Relaxed point defects in Ag2HgSiTe4 (I-42m)

Each is one defect in a periodic cell, named by the atoms that it adds and removes. Nearby atoms may have rearranged, and its site needn't be the most stable one. Unless it was free, the lattice is the bulk crystal's, which may come from another functional.

One interstitial Ni atom (Ag12Hg6NiSi6Te24, charge +1, atomic moments summing to 0.9 μB), loosely relaxed in r2SCAN:
49
Lattice="3.1618 -9.4855 -6.3245 3.1618 9.4855 -6.3245 9.4855 -3.1618 6.3245" pbc="T T T"
Ag 9.438 -0.031 -9.506
Ag 6.454 -3.128 -9.305
Te 4.848 -1.448 -7.865
Te 11.197 -1.423 -7.886
Te 7.744 1.413 -7.868
Te 4.91 4.895 -7.887
Te 7.806 -4.982 -7.822
Hg 3.282 3.056 -6.399
Si 6.274 -6.353 -6.311
Hg 9.524 -3.172 -6.334
Si 6.341 -0.053 -6.339
Si 12.645 -0.027 -6.326
Hg 9.484 3.1 -6.319
Si 6.321 6.299 -6.296
Te 4.893 -4.875 -4.784
Te 7.765 -1.482 -4.808
Te 14.126 -1.424 -4.814
Te 4.911 1.346 -4.776
Te 11.252 1.428 -4.778
Te 7.846 4.944 -4.777
Te 4.848 7.727 -4.799
Te 7.706 -7.735 -4.73
Te 11.2 -4.877 -4.735
Ag 6.257 3.239 -3.335
Ag 3.187 -6.317 -3.163
Ag 12.699 -3.129 -3.209
Ag 9.505 -0.044 -3.227
Ag 9.435 -6.266 -3.139
Ag 6.308 -3.138 -3.148
Ag 3.133 0.017 -3.116
Te 10.865 -8.034 -1.556
Te 10.947 -1.738 -1.577
Te 7.986 1.675 -1.649
Te 8.013 -4.562 -1.51
Te 4.566 -1.732 -1.524
Te 1.658 1.719 -1.536
Te 10.82 4.49 -1.536
Hg 12.554 6.224 -0.062
Hg 12.608 -6.362 0.003
Si 9.528 -3.166 -0.022
Hg 6.187 0.043 -0.003
Si 9.384 3.092 0.085
Ni 8.847 0.945 0.607
Te 8.121 -1.64 1.496
Te 11.097 1.72 1.517
Te 10.921 -4.578 1.556
Ag 9.489 -6.305 3.178
Ag 6.394 -3.089 3.202
Ag 9.532 0.118 3.169

One interstitial Ni atom (Ag12Hg6NiSi6Te24, charge +3, atomic moments summing to 0.8 μB), relaxed in r2SCAN:
49
Lattice="3.1618 -9.4855 -6.3245 3.1618 9.4855 -6.3245 9.4855 -3.1618 6.3245" pbc="T T T"
Ag 6.315 -3.137 -9.573
Ag 9.408 0.019 -9.536
Te 7.64 -5.002 -8.02
Te 4.955 -1.365 -7.978
Te 11.352 -1.201 -8.04
Te 7.787 1.478 -7.873
Te 4.889 4.928 -7.867
Si 6.232 -6.382 -6.435
Si 6.353 0.022 -6.363
Hg 3.203 3.148 -6.354
Si 12.636 0.026 -6.173
Hg 9.038 -3.569 -6.088
Hg 3.5 -2.789 -6.068
Te 4.881 -4.92 -4.822
Te 11.233 -4.816 -4.825
Te 7.831 -1.381 -4.815
Te 4.899 1.397 -4.817
Te 7.776 4.919 -4.8
Te 4.889 7.777 -4.83
Te 7.729 -7.728 -4.725
Te 14.13 -1.395 -4.747
Te 11.19 1.471 -4.726
Ni 9.536 -9.495 -3.448
Ag 6.342 3.152 -3.266
Ag 9.515 -6.254 -3.228
Ag 6.346 -3.133 -3.237
Ag 12.648 -3.1 -3.177
Ag 3.137 -0.003 -3.194
Ag 3.177 -6.268 -3.1
Ag 9.48 0.044 -3.078
Ag 12.626 3.18 -3.1
Ag 9.433 6.333 -3.139
Te 10.742 -8.196 -1.706
Te 8.023 -4.601 -1.583
Te 4.623 -1.699 -1.576
Te 10.93 -1.706 -1.554
Te 1.614 1.666 -1.603
Te 10.847 4.597 -1.557
Te 7.939 1.713 -1.542
Si 9.493 -3.174 -0.085
Hg 6.326 -6.308 0.003
Si 3.186 -3.139 -0.02
Hg 6.292 -0.037 0.022
Si 9.418 3.13 -0.039
Hg 12.571 6.276 -0.019
Te 10.861 -4.618 1.53
Te 10.915 1.755 1.474
Te 8.069 -1.75 1.638
Ag 9.515 0.067 3.092

One interstitial Ni atom (Ag32Hg16NiSi16Te64), relaxed in r2SCAN:
129
Lattice="12.6474 12.6474 0 -12.6474 12.6474 0 0 12.6474 12.649" pbc="T T T"
Si 3.164 3.165 0.003
Hg 6.353 12.694 0.022
Hg 0.066 18.941 0.025
Si -3.268 22.034 0.024
Ni -3.753 19.946 0.443
Te -4.486 17.348 1.425
Te 1.72 4.59 1.532
Te -1.733 8.056 1.53
Te -4.576 10.92 1.522
Te 1.698 10.933 1.537
Te 8.036 10.932 1.536
Te -8 14.428 1.546
Te -1.712 14.388 1.516
Te 4.589 14.356 1.542
Te 10.93 14.381 1.509
Te 1.756 17.177 1.535
Te 8.05 17.222 1.527
Te 4.615 20.703 1.533
Te 1.724 23.551 1.513
Te 4.52 8.095 1.579
Te -1.576 20.698 1.57
Ag -3.153 6.323 3.133
Ag 6.298 9.543 3.143
Ag -9.461 12.667 3.077
Ag -3.151 12.677 3.136
Ag 9.49 12.684 3.111
Ag -6.245 15.946 3.095
Ag 3.194 18.951 3.102
Ag -6.304 9.509 3.152
Ag -0.018 9.507 3.161
Ag 3.131 12.673 3.168
Ag -12.639 15.799 3.156
Ag -0.032 15.84 3.18
Ag 6.328 15.797 3.154
Ag -9.509 18.958 3.176
Ag -3.156 19.107 3.153
Ag 0.135 22.227 3.337
Te -4.888 14.107 4.739
Te 4.889 23.865 4.748
Te 1.423 7.764 4.777
Te -1.45 11.218 4.779
Te 4.857 11.223 4.796
Te 7.749 14.048 4.772
Te 1.406 14.082 4.799
Te -7.735 17.545 4.765
Te 4.89 17.506 4.756
Te 11.218 17.519 4.756
Te -1.474 17.553 4.774
Te 1.472 20.323 4.778
Te -4.921 20.442 4.77
Te 7.761 20.381 4.762
Te -1.469 23.877 4.779
Te 1.457 26.699 4.75
Si 0.002 6.31 6.296
Hg 3.136 9.503 6.344
Si -0.018 12.639 6.332
Si 6.305 12.649 6.327
Si -6.314 12.658 6.272
Hg -9.48 15.813 6.297
Hg -3.154 15.802 6.326
Hg 3.154 15.821 6.331
Hg 9.478 15.802 6.294
Si -0.01 18.946 6.32
Si 6.328 18.941 6.288
Si -6.321 18.985 6.315
Hg -3.187 22.141 6.337
Hg 3.161 22.14 6.291
Hg 9.48 22.121 6.318
Si 0.01 25.291 6.295
Te 7.751 17.507 7.833
Te 4.839 20.33 7.808
Te -1.426 20.405 7.843
Te 11.214 20.37 7.843
Te 1.443 23.855 7.835
Te 7.75 23.87 7.831
Te -1.425 26.711 7.833
Te 4.911 26.728 7.827
Te 1.455 30.187 7.834
Te 1.402 11.205 7.888
Te -1.456 14.049 7.885
Te 4.882 14.083 7.872
Te 1.406 17.51 7.878
Te -4.88 17.554 7.85
Te -7.76 20.401 7.857
Te -4.902 23.874 7.874
Ag 6.095 22.248 9.317
Ag -6.308 15.823 9.449
Ag 3.189 25.304 9.439
Ag 0.039 28.434 9.419
Ag 3.153 12.654 9.48
Ag -0.007 15.785 9.499
Ag 6.31 15.84 9.496
Ag 3.143 18.942 9.501
Ag -9.471 18.964 9.482
Ag -3.148 18.996 9.478
Ag -6.332 22.145 9.476
Ag 0.011 22.149 9.453
Ag 9.5 25.244 9.521
Ag -3.154 25.317 9.479
Ag -3.152 31.58 9.467
Ag -0.014 34.755 9.487
Te 7.96 20.718 10.875
Te 1.732 14.354 11.127
Te -1.73 17.236 11.093
Te 4.614 17.264 11.138
Te -4.596 20.697 11.091
Te 1.725 20.702 11.087
Te 10.86 23.448 11.12
Te -8.046 23.572 11.109
Te -1.722 23.556 11.083
Te 4.574 23.597 11.137
Te -4.574 27.043 11.087
Te 1.745 27 11.07
Te 8.062 27.016 11.073
Te -1.655 29.885 11.053
Te 4.609 29.862 11.093
Te 1.758 33.335 11.09
Si -3.166 15.805 12.627
Hg -6.321 18.97 12.641
Hg -0.011 18.983 12.635
Hg 6.25 19.159 12.594
Si -9.473 22.124 12.637
Si -3.158 22.133 12.623
Si 3.122 22.154 12.642
Hg 12.566 25.23 12.59
Hg -6.312 25.317 12.642
Hg -0.01 25.312 12.637
Si 3.177 28.421 12.618
Si -3.099 28.476 12.589

One interstitial F atom (Ag12FHg6Si6Te24, charge -1), loosely relaxed in r2SCAN:
49
Lattice="3.1618 -9.4855 -6.3245 3.1618 9.4855 -6.3245 9.4855 -3.1618 6.3245" pbc="T T T"
Ag 6.471 -3.042 -9.452
Te 7.741 -4.962 -7.911
Te 4.872 -1.463 -7.87
Te 11.232 -1.429 -7.913
Te 7.78 1.392 -7.905
Te 4.879 4.877 -7.906
Hg 9.511 -3.23 -6.429
Si 6.333 -0.033 -6.356
Si 6.325 -6.392 -6.321
Si 6.317 6.268 -6.323
Hg 9.427 3.096 -6.243
Te 7.809 -1.44 -4.855
Te 14.195 -1.37 -4.877
Te 7.884 -7.701 -4.848
Te 4.943 -4.878 -4.823
Te 4.901 1.402 -4.834
Te 11.32 1.474 -4.794
Te 7.819 4.954 -4.752
Te 4.978 7.808 -4.833
Te 11.26 -4.713 -4.734
Ag 6.454 -9.406 -3.253
Ag 9.599 -0.043 -3.27
Ag 6.321 3.181 -3.281
Ag 3.234 -6.29 -3.17
Ag 6.401 -3.159 -3.222
Ag 12.824 -3.02 -3.179
Ag 3.159 0.035 -3.161
Ag 9.52 -6.141 -3.133
Te 8.045 1.658 -1.713
Te 10.912 -8.096 -1.645
Te 4.546 -1.823 -1.622
Te 10.901 -1.799 -1.568
Te 7.975 -4.62 -1.483
Te 1.689 1.616 -1.455
Te 10.687 4.348 -1.419
Hg 6.339 -0.07 -0.268
Hg 12.453 6.06 -0.203
Hg 12.614 -0.04 -0.065
Si 9.51 -9.486 -0.033
Hg 12.571 -6.41 -0.033
Si 9.464 -3.202 0.019
Si 8.997 2.647 0.459
F 8.013 1.675 1.393
Te 10.944 -4.6 1.539
Te 8.089 -1.71 1.51
Te 11.116 1.743 1.593
Ag 9.685 -0.052 3.125
Ag 9.439 -6.178 3.259
Ag 6.522 -3.195 3.269

One interstitial F atom (Ag12FHg6Si6Te24, charge +1), loosely relaxed in r2SCAN:
49
Lattice="3.1618 -9.4855 -6.3245 3.1618 9.4855 -6.3245 9.4855 -3.1618 6.3245" pbc="T T T"
Ag 9.868 -0.58 -9.676
Ag 6.327 -3.103 -9.37
Te 4.777 -1.378 -7.888
Te 5.005 4.662 -7.868
Te 7.713 -4.937 -7.844
Te 11.364 -1.693 -7.76
F 6.795 1.074 -6.985
Si 6.106 -6.111 -6.264
Hg 9.326 -3.152 -6.321
Hg 15.696 -3.222 -6.302
Si 12.634 -0.038 -6.292
Hg 3.144 3.172 -6.261
Si 6.353 6.137 -6.296
Si 6.001 -0.065 -6.101
Te 4.798 -4.453 -4.936
Te 7.864 4.68 -4.868
Te 11.216 -4.827 -4.786
Te 7.76 -1.286 -4.779
Te 11.149 1.395 -4.827
Te 4.888 7.603 -4.849
Te 14.123 -1.381 -4.728
Te 4.658 1.37 -4.551
Te 7.466 -7.455 -4.524
Ag 3.35 -6.178 -3.418
Ag 12.594 -3.048 -3.183
Ag 6.276 3.154 -3.221
Ag 9.551 6.086 -3.183
Ag 9.504 -6.152 -3.138
Ag 6.305 -2.951 -3.134
Ag 12.686 2.906 -3.087
Ag 2.889 -0.005 -2.974
Ag 9.455 0.11 -3.021
Te 5.505 -7.699 -2.553
Te 10.764 -8.061 -1.603
Te 8.118 -4.362 -1.575
Te 4.464 -1.727 -1.491
Te 10.923 -1.658 -1.472
Te 10.961 4.414 -1.501
Te 1.57 1.808 -1.401
Te 7.916 1.762 -1.448
Hg 6.53 -6.318 -0.262
Hg 12.365 -6.197 -0.194
Hg 6.61 -0.438 -0.239
Si 9.542 -3.122 0.083
Si 9.459 3.122 0.096
Te 10.821 -4.655 1.628
Te 10.937 1.758 1.623
Te 8.11 -1.79 1.687
Ag 9.461 0.084 3.194

One interstitial F atom (Ag12FHg6Si6Te24, atomic moments summing to 0.6 μB), loosely relaxed in r2SCAN:
49
Lattice="3.1618 -9.4855 -6.3245 3.1618 9.4855 -6.3245 9.4855 -3.1618 6.3245" pbc="T T T"
Ag 6.307 -3.065 -9.41
Ag 9.711 -0.541 -9.425
Te 7.75 -4.873 -7.921
Te 4.762 -1.375 -7.871
Te 4.987 4.681 -7.858
Te 11.392 -1.723 -7.742
F 6.712 1.069 -6.932
Si 6.233 -6.194 -6.366
Hg 9.349 -3.173 -6.28
Hg 15.773 -3.18 -6.272
Si 12.643 -0.051 -6.286
Si 6.352 6.176 -6.316
Hg 3.18 3.159 -6.213
Si 5.958 -0.071 -6.062
Te 4.899 -4.544 -5.016
Te 7.63 -7.664 -4.794
Te 11.221 -4.85 -4.758
Te 7.752 -1.288 -4.773
Te 11.166 1.393 -4.826
Te 7.809 4.703 -4.846
Te 4.921 7.655 -4.83
Te 14.145 -1.371 -4.715
Te 4.637 1.345 -4.481
Ag 3.333 -6.136 -3.404
Ag 9.577 6.096 -3.258
Ag 9.458 -6.288 -3.219
Ag 6.372 -3.068 -3.154
Ag 12.594 -3.039 -3.186
Ag 6.309 3.12 -3.179
Ag 12.683 2.923 -3.092
Ag 9.487 0.093 -3.04
Ag 2.908 -0.147 -2.924
Te 5.481 -7.598 -2.486
Te 10.791 -8.098 -1.6
Te 8.146 -4.468 -1.576
Te 4.561 -1.799 -1.495
Te 10.939 -1.646 -1.46
Te 1.61 1.794 -1.484
Te 8.011 1.776 -1.47
Te 11.002 4.489 -1.506
Hg 6.424 -6.343 -0.193
Hg 12.363 -6.214 -0.172
Si 9.484 -3.093 0.038
Hg 6.217 0.038 0.043
Si 9.488 3.174 0.058
Te 10.784 -4.626 1.598
Te 8.003 -1.706 1.555
Te 10.932 1.776 1.606
Ag 9.451 0.03 3.123

One interstitial Co atom (Ag12CoHg6Si6Te24, charge +3, atomic moments summing to 2 μB), loosely relaxed in r2SCAN:
49
Lattice="3.1618 -9.4855 -6.3245 3.1618 9.4855 -6.3245 9.4855 -3.1618 6.3245" pbc="T T T"
Ag 6.328 -3.152 -9.569
Ag 6.35 3.195 -9.413
Te 7.668 -5 -8.014
Te 4.968 -1.376 -7.979
Te 11.246 -1.36 -7.89
Te 7.815 1.47 -7.872
Te 4.902 4.918 -7.87
Si 6.236 -6.38 -6.445
Si 6.374 0.015 -6.365
Hg 3.234 3.152 -6.343
Si 12.644 0.007 -6.215
Hg 9.101 -3.519 -6.126
Hg 3.483 -2.842 -6.116
Te 4.894 -4.938 -4.82
Te 11.236 -4.829 -4.803
Te 7.829 -1.392 -4.805
Te 14.135 -1.402 -4.755
Te 4.904 1.373 -4.815
Te 7.788 4.903 -4.788
Te 4.915 7.769 -4.807
Te 7.728 -7.688 -4.721
Te 11.203 1.445 -4.737
Co 9.468 -9.484 -3.338
Ag 6.347 3.13 -3.273
Ag 6.3 -9.484 -3.184
Ag 9.545 -6.27 -3.173
Ag 6.338 -3.139 -3.242
Ag 12.657 -3.098 -3.167
Ag 3.148 -0.035 -3.197
Ag 9.481 0.044 -3.064
Ag 12.618 3.158 -3.094
Ag 9.451 6.333 -3.132
Te 10.862 -8.113 -1.574
Te 8.032 -4.592 -1.582
Te 4.626 -1.719 -1.561
Te 1.642 1.638 -1.596
Te 10.941 -1.706 -1.538
Te 7.949 1.713 -1.522
Te 10.859 4.583 -1.549
Si 9.522 -3.202 -0.08
Hg 6.361 -6.311 0.009
Si 3.194 -3.156 -0.001
Hg 6.313 -0.068 0.004
Si 9.434 3.131 -0.011
Hg 12.58 6.262 -0.002
Te 10.875 -4.645 1.534
Te 10.916 1.735 1.493
Te 8.111 -1.786 1.618
Ag 9.517 0.048 3.125

One interstitial Co atom (Ag12CoHg6Si6Te24, charge +1, atomic moments summing to 1.9 μB), loosely relaxed in r2SCAN:
49
Lattice="3.1618 -9.4855 -6.3245 3.1618 9.4855 -6.3245 9.4855 -3.1618 6.3245" pbc="T T T"
Ag 6.353 -3.101 -9.421
Ag 6.331 3.202 -9.435
Te 7.705 -4.974 -7.911
Te 11.18 -1.463 -7.873
Te 4.861 -1.412 -7.858
Te 7.737 1.399 -7.877
Te 4.842 4.882 -7.832
Hg 9.247 -3.101 -6.476
Hg 3.302 2.874 -6.481
Si 6.302 -6.358 -6.288
Hg 3.186 -3.156 -6.276
Si 6.326 -0.021 -6.312
Si 12.612 -0.04 -6.328
Hg 9.428 3.112 -6.333
Si 6.304 6.291 -6.279
Te 4.903 -4.89 -4.761
Te 11.186 -4.679 -4.814
Te 14.121 -1.381 -4.799
Te 11.241 1.452 -4.808
Te 7.802 4.916 -4.765
Te 4.915 7.773 -4.757
Te 7.818 -7.699 -4.749
Te 7.743 -1.42 -4.745
Te 4.924 1.368 -4.723
Co 11.923 -7.06 -4.266
Ag 6.379 -9.443 -3.186
Ag 9.482 0.072 -3.197
Ag 6.358 3.184 -3.222
Ag 9.587 -6.205 -3.112
Ag 6.328 -3.161 -3.133
Ag 12.689 -3.047 -3.123
Ag 3.149 -0.005 -3.089
Ag 12.639 3.176 -3.143
Te 10.943 -8.04 -1.558
Te 10.825 -1.74 -1.562
Te 8.013 -4.609 -1.504
Te 4.562 -1.776 -1.516
Te 1.691 1.684 -1.487
Te 7.977 1.691 -1.54
Te 10.855 4.537 -1.511
Si 9.472 -3.199 0.039
Hg 6.273 -0.078 0.034
Si 9.421 3.087 0.001
Hg 12.59 6.242 0.022
Te 11.128 1.675 1.496
Te 10.933 -4.597 1.574
Te 8.102 -1.713 1.583
Ag 6.371 -3.129 3.192
Ag 9.591 0.07 3.186

One interstitial Co atom (Ag12CoHg6Si6Te24, charge -1, atomic moments summing to 1.9 μB), relaxed in r2SCAN:
49
Lattice="3.1618 -9.4855 -6.3245 3.1618 9.4855 -6.3245 9.4855 -3.1618 6.3245" pbc="T T T"
Ag 6.349 -3.112 -9.539
Te 4.906 -1.365 -7.976
Te 11.227 -1.289 -7.968
Te 7.701 -4.856 -7.909
Te 7.757 1.441 -7.892
Te 4.81 4.877 -7.846
Hg 9.543 -3.189 -6.473
Si 6.317 -0.004 -6.356
Si 6.269 -6.213 -6.285
Si 12.575 0.067 -6.243
Te 7.706 -7.584 -4.859
Te 7.81 -1.408 -4.858
Te 4.891 7.792 -4.86
Te 4.777 -4.804 -4.844
Te 11.28 -4.821 -4.804
Te 14.094 -1.348 -4.818
Te 4.876 1.381 -4.789
Te 7.66 4.853 -4.834
Te 11.165 1.48 -4.696
Ag 6.293 -9.366 -3.333
Ag 9.355 -6.052 -3.29
Ag 6.244 -3.062 -3.286
Ag 9.338 6.26 -3.258
Ag 12.641 -3.024 -3.166
Ag 3.123 -0.047 -3.154
Ag 6.274 3.126 -3.151
Ag 3.164 -6.262 -3.112
Ag 9.37 0.079 -3.085
Te 10.645 -8.054 -1.702
Te 7.949 -4.492 -1.53
Te 10.794 -1.755 -1.513
Te 4.577 -1.709 -1.531
Te 1.758 1.814 -1.548
Te 10.828 4.6 -1.535
Te 7.926 1.729 -1.45
Hg 12.648 -6.408 -0.212
Si 3.148 -3.137 -0.075
Hg 6.318 -6.321 -0.03
Hg 12.62 -0.097 -0.027
Si 9.439 3.114 -0.018
Si 9.519 -3.293 0.083
Hg 6.492 -0.316 0.504
Te 11.074 -4.778 1.428
Te 10.944 1.737 1.504
Te 8.752 -2.366 2.293
Co 6.918 -0.612 3.008
Ag 9.505 -6.233 3.198
Ag 9.553 0.205 3.232
Hg 9.47 -3.14 6.185

One interstitial Co atom (Ag12CoHg6Si6Te24, atomic moments summing to 1.2 μB), loosely relaxed in r2SCAN:
49
Lattice="3.1618 -9.4855 -6.3245 3.1618 9.4855 -6.3245 9.4855 -3.1618 6.3245" pbc="T T T"
Ag 9.443 -0.032 -9.494
Ag 6.405 -3.121 -9.326
Te 4.844 -1.435 -7.858
Te 11.197 -1.433 -7.873
Te 7.74 1.409 -7.859
Te 4.91 4.893 -7.874
Te 7.771 -4.946 -7.813
Si 6.283 -6.345 -6.294
Hg 9.512 -3.193 -6.322
Si 6.333 -0.052 -6.326
Si 12.648 -0.026 -6.322
Hg 3.236 3.092 -6.339
Hg 9.502 3.105 -6.332
Si 6.333 6.311 -6.308
Te 4.9 -4.869 -4.768
Te 11.223 -4.89 -4.767
Te 7.784 -1.463 -4.801
Te 14.124 -1.42 -4.806
Te 4.887 1.348 -4.786
Te 11.232 1.401 -4.771
Te 7.838 4.939 -4.791
Te 4.867 7.717 -4.789
Te 7.697 -7.748 -4.741
Ag 6.186 3.292 -3.367
Ag 3.187 -6.311 -3.155
Ag 9.457 -6.289 -3.17
Ag 12.687 -3.14 -3.222
Ag 12.648 3.155 -3.161
Ag 6.326 -3.122 -3.14
Ag 3.124 0.017 -3.1
Ag 9.499 -0.027 -3.137
Te 7.955 1.782 -1.762
Te 10.877 -8.051 -1.556
Te 10.948 -1.758 -1.554
Te 8.04 -4.582 -1.526
Te 4.59 -1.708 -1.507
Te 1.665 1.743 -1.526
Te 10.865 4.503 -1.527
Hg 12.596 6.238 -0.065
Hg 12.619 -6.374 0.021
Si 9.538 -3.193 0.001
Hg 6.276 0.062 -0.02
Si 9.405 3.069 0.023
Co 8.765 0.988 0.528
Te 8.145 -1.731 1.524
Te 11.083 1.706 1.548
Te 10.944 -4.614 1.562
Ag 9.496 0.091 3.138
Ag 6.383 -3.122 3.221

One interstitial Co atom (Ag12CoHg6Si6Te24, charge +2, atomic moments summing to 2.7 μB), loosely relaxed in r2SCAN:
49
Lattice="3.1618 -9.4855 -6.3245 3.1618 9.4855 -6.3245 9.4855 -3.1618 6.3245" pbc="T T T"
Ag 6.27 -3.158 -9.429
Te 7.788 -4.871 -7.888
Te 4.791 -1.406 -7.877
Te 11.104 -1.321 -7.893
Te 7.689 1.411 -7.887
Te 4.892 4.969 -7.941
Hg 3.205 -9.374 -6.35
Si 6.349 -6.322 -6.378
Hg 3.209 -3.322 -6.392
Hg 9.463 -3.09 -6.357
Hg 3.608 3.016 -6.438
Si 6.328 -0.063 -6.334
Si 12.627 -0.007 -6.339
Hg 9.442 3.026 -6.333
Si 6.306 6.321 -6.288
Te 7.755 -7.743 -4.798
Te 4.954 -4.922 -4.797
Te 7.765 -1.424 -4.753
Te 14.108 -1.366 -4.798
Te 11.216 1.413 -4.765
Te 7.824 4.921 -4.811
Te 4.798 7.732 -4.811
Te 11.163 -4.756 -4.75
Te 4.946 1.312 -4.695
Ag 6.217 -9.447 -3.277
Ag 6.299 3.234 -3.268
Ag 3.182 -6.269 -3.163
Ag 9.503 -6.325 -3.181
Ag 6.352 -3.179 -3.171
Ag 12.656 -3.033 -3.195
Ag 3.107 -0.019 -3.093
Ag 9.477 0.027 -3.103
Ag 9.368 6.444 -3.105
Te 10.892 -8.092 -1.594
Te 8.005 -4.696 -1.553
Te 4.57 -1.79 -1.572
Te 1.706 1.809 -1.625
Te 10.945 4.764 -1.604
Te 8.085 1.852 -1.475
Te 10.848 -1.691 -1.357
Si 9.504 -3.414 0.021
Hg 6.165 -0.016 -0.034
Co 9.315 0.04 0.008
Si 9.488 3.456 -0.013
Te 10.901 1.781 1.294
Te 11.014 -4.715 1.541
Te 8.098 -1.805 1.458
Ag 9.487 0.087 3.003
Ag 9.418 -6.282 3.134

One interstitial Cl atom (Ag12ClHg6Si6Te24, charge -1), loosely relaxed in r2SCAN:
49
Lattice="3.1618 -9.4855 -6.3245 3.1618 9.4855 -6.3245 9.4855 -3.1618 6.3245" pbc="T T T"
Ag 6.477 -3.002 -9.432
Te 7.726 -4.911 -7.884
Te 11.246 -1.345 -7.894
Te 4.886 4.876 -7.875
Te 4.851 -1.476 -7.824
Te 7.747 1.392 -7.846
Hg 9.491 -3.117 -6.464
Si 6.25 -6.323 -6.333
Si 6.302 -0.043 -6.316
Si 6.291 6.289 -6.294
Si 12.667 0.026 -6.249
Hg 9.43 3.089 -6.234
Te 7.771 -7.669 -4.904
Te 4.905 -4.848 -4.777
Te 11.249 -4.63 -4.807
Te 7.762 -1.467 -4.815
Te 14.147 -1.387 -4.754
Te 4.877 1.398 -4.792
Te 4.977 7.858 -4.812
Te 11.231 1.432 -4.701
Te 7.792 4.959 -4.743
Ag 6.276 3.216 -3.266
Ag 6.426 -9.34 -3.214
Ag 9.466 -6.097 -3.231
Ag 9.516 -0.089 -3.195
Ag 3.232 -6.288 -3.128
Ag 6.38 -3.169 -3.136
Ag 12.753 -3.07 -3.102
Ag 3.127 0.062 -3.107
Ag 12.598 3.226 -3.057
Te 8.067 1.749 -1.753
Te 4.506 -1.819 -1.613
Te 10.881 -8.075 -1.496
Te 7.984 -4.666 -1.476
Te 10.869 -1.814 -1.519
Te 1.629 1.691 -1.482
Te 10.757 4.459 -1.438
Hg 6.324 -0.051 -0.375
Hg 12.64 -0.078 -0.067
Hg 12.485 6.185 -0.077
Hg 12.555 -6.403 0.045
Si 9.461 -3.271 0.049
Si 9.237 2.898 0.26
Te 8.068 -1.795 1.484
Te 11.212 1.792 1.537
Te 10.935 -4.622 1.6
Cl 7.928 1.567 1.563
Ag 9.704 -0.039 3.03
Ag 6.429 -3.142 3.264

One interstitial Cl atom (Ag12ClHg6Si6Te24, charge +1), loosely relaxed in r2SCAN:
49
Lattice="3.1618 -9.4855 -6.3245 3.1618 9.4855 -6.3245 9.4855 -3.1618 6.3245" pbc="T T T"
Ag 6.305 -3.04 -9.394
Te 7.717 -4.887 -7.919
Te 4.705 -1.402 -7.859
Te 4.98 4.662 -7.903
Te 11.349 -1.705 -7.778
Cl 6.656 1.518 -7.068
Si 6.156 -6.101 -6.329
Hg 15.699 -3.267 -6.276
Hg 9.311 -3.156 -6.317
Si 12.621 -0.068 -6.301
Si 6.335 6.111 -6.316
Hg 3.178 3.158 -6.198
Si 5.871 -0.111 -6.012
Te 4.867 -4.429 -4.986
Te 7.853 4.63 -4.914
Te 11.227 -4.772 -4.772
Te 7.761 -1.243 -4.792
Te 11.118 1.348 -4.823
Te 4.927 7.618 -4.843
Te 7.629 -7.435 -4.679
Te 14.138 -1.38 -4.731
Te 4.544 1.313 -4.406
Ag 6.854 -10.039 -3.472
Ag 3.38 -6.128 -3.507
Ag 6.322 -2.917 -3.152
Ag 6.271 3.131 -3.235
Ag 9.509 6.042 -3.225
Ag 9.542 -6.111 -3.105
Ag 12.596 -2.99 -3.142
Ag 12.623 2.872 -3.076
Ag 9.401 0.138 -2.96
Ag 2.763 -0.086 -2.892
Te 5.653 -7.672 -2.711
Te 10.745 -8.078 -1.6
Te 8.104 -4.334 -1.583
Te 4.453 -1.757 -1.499
Te 10.935 4.415 -1.506
Te 10.907 -1.622 -1.439
Te 1.533 1.824 -1.375
Te 7.854 1.768 -1.381
Hg 6.615 -6.366 -0.299
Hg 12.309 -6.223 -0.156
Hg 6.464 -0.387 -0.112
Si 9.509 -3.094 0.088
Si 9.434 3.144 0.104
Te 10.743 -4.674 1.63
Te 10.93 1.786 1.627
Te 8.074 -1.78 1.713
Ag 9.463 0.099 3.182

One interstitial Cl atom (Ag12ClHg6Si6Te24, charge +3), loosely relaxed in r2SCAN:
49
Lattice="3.1618 -9.4855 -6.3245 3.1618 9.4855 -6.3245 9.4855 -3.1618 6.3245" pbc="T T T"
Ag 6.362 -3.03 -9.421
Te 7.843 -4.884 -7.996
Te 10.97 -1.352 -7.988
Te 4.748 -1.714 -7.65
Te 4.683 4.984 -7.542
Cl 7.556 0.492 -7.203
Si 6.549 -6.388 -6.445
Si 12.441 -0.006 -6.409
Hg 9.435 -3.168 -6.344
Si 6.306 6.441 -6.201
Hg 3.049 2.98 -6.07
Si 6.159 -0.405 -5.972
Te 8.156 -7.627 -4.974
Te 10.941 1.482 -5.004
Te 5.142 -4.888 -4.881
Te 11.375 -4.772 -4.866
Te 13.912 -1.427 -4.872
Te 7.73 4.887 -4.786
Te 4.928 7.917 -4.658
Te 4.949 1.349 -4.633
Te 7.75 -1.706 -4.511
Ag 6.518 -9.131 -3.442
Ag 2.33 -5.74 -3.417
Ag 9.853 -6.31 -3.201
Ag 9.583 -0.086 -3.195
Ag 12.555 2.833 -3.217
Ag 3.132 0.029 -3.088
Ag 6.48 3.081 -3.096
Ag 12.795 -3.2 -3.011
Ag 9.369 6.328 -3.027
Te 4.857 -6.783 -2.916
Ag 6.297 -3.307 -2.809
Te 10.933 -8.285 -1.611
Te 8.36 -4.633 -1.588
Te 8.21 1.668 -1.562
Te 10.971 4.564 -1.603
Te 10.988 -1.761 -1.482
Te 4.549 -1.728 -1.507
Te 1.744 1.724 -1.471
Hg 6.25 -5.921 -0.257
Hg 12.007 -6.22 -0.138
Hg 6.503 -0.159 -0.145
Si 9.575 3.14 0.006
Hg 12.634 6.268 -0.018
Si 9.528 -3.153 0.092
Te 8.02 -1.804 1.592
Te 10.992 1.79 1.635
Te 10.82 -4.581 1.746
Ag 9.621 -0.117 3.037
